Relaxed surfaces of Al3O6Ag2Au7 (C2/m)

Miller indices refer to the conventional cell with roughly a = 5.0 Å, b = 8.7 Å, c = 11.1 Å, beta = 98.7°. A slab's termination, or an adsorbate's site, needn't be the most stable one. Unless it was free, the lattice is the bulk crystal's, which may come from another functional.

A (001) slab (2 Ag, 3 Al, 7 Au and 6 O atoms), relaxed in RPBE with the first 3 atoms held:
18
Lattice="5.1109 0 0 -2.5554 4.411 0 0 0 23.3866" pbc="T T F"
Ag 3.399 0 11.354
Au 0.832 1.463 11.385
Au 3.387 2.948 11.385
O 1.693 0 7.373
O -0.826 1.492 7.372
O 1.73 2.919 7.372
Al 5.108 0 8.151
Al 2.58 1.455 8.151
Al 0.025 2.956 8.151
O 3.421 0 9.208
O 0.864 1.469 9.282
O -1.691 2.942 9.282
Au 1.719 0 13.783
Au -0.821 1.468 13.779
Au 1.734 2.943 13.779
Ag 0.046 0 16.343
Au 2.604 1.47 16.268
Au 0.048 2.941 16.268

A (001) slab with CO added as an adsorbate (2 Ag, 3 Al, 7 Au, 1 C and 7 O atoms), relaxed in RPBE with the first 9 atoms held:
20
Lattice="-2.5554 4.411 0 -2.5554 -4.411 0 0 0 23.3866" pbc="T T F"
Ag -5.065 0 5.794
Au -2.507 -1.47 5.868
Au -2.507 1.47 5.868
Au -3.377 -2.943 8.357
Au -3.392 0 8.354
Au -3.377 2.943 8.357
Au -1.723 -2.948 10.751
Ag -1.712 0 10.783
Au -1.723 2.948 10.751
O -1.752 -2.873 13.028
O -1.587 0.042 13.271
O -1.803 2.855 13.266
Al -2.603 -1.394 14.007
Al -5.017 0.075 14.043
Al -2.684 1.415 14.027
O -3.414 -0.004 14.937
O -3.035 -2.869 15.285
O -1.085 -1.747 15.272
C -1.985 -2.432 16.132
O -1.904 -2.558 17.304

A (001) slab (2 Ag, 3 Al, 7 Au and 6 O atoms), relaxed in RPBE with the first 9 atoms held:
18
Lattice="-2.5554 4.411 0 -2.5554 -4.411 0 0 0 23.3866" pbc="T T F"
Ag -5.065 0 5.794
Au -2.507 -1.47 5.868
Au -2.507 1.47 5.868
Au -3.377 -2.943 8.357
Au -3.392 0 8.354
Au -3.377 2.943 8.357
Au -1.723 -2.948 10.751
Ag -1.712 0 10.783
Au -1.723 2.948 10.751
O -4.254 -1.473 12.856
O -1.697 -0.003 12.93
O -4.254 1.467 12.856
Al -2.538 -1.458 13.985
Al -0.01 -0.003 13.984
Al -2.538 1.452 13.985
O -3.389 -2.922 14.765
O -3.425 -0.003 14.764
O -3.389 2.916 14.765
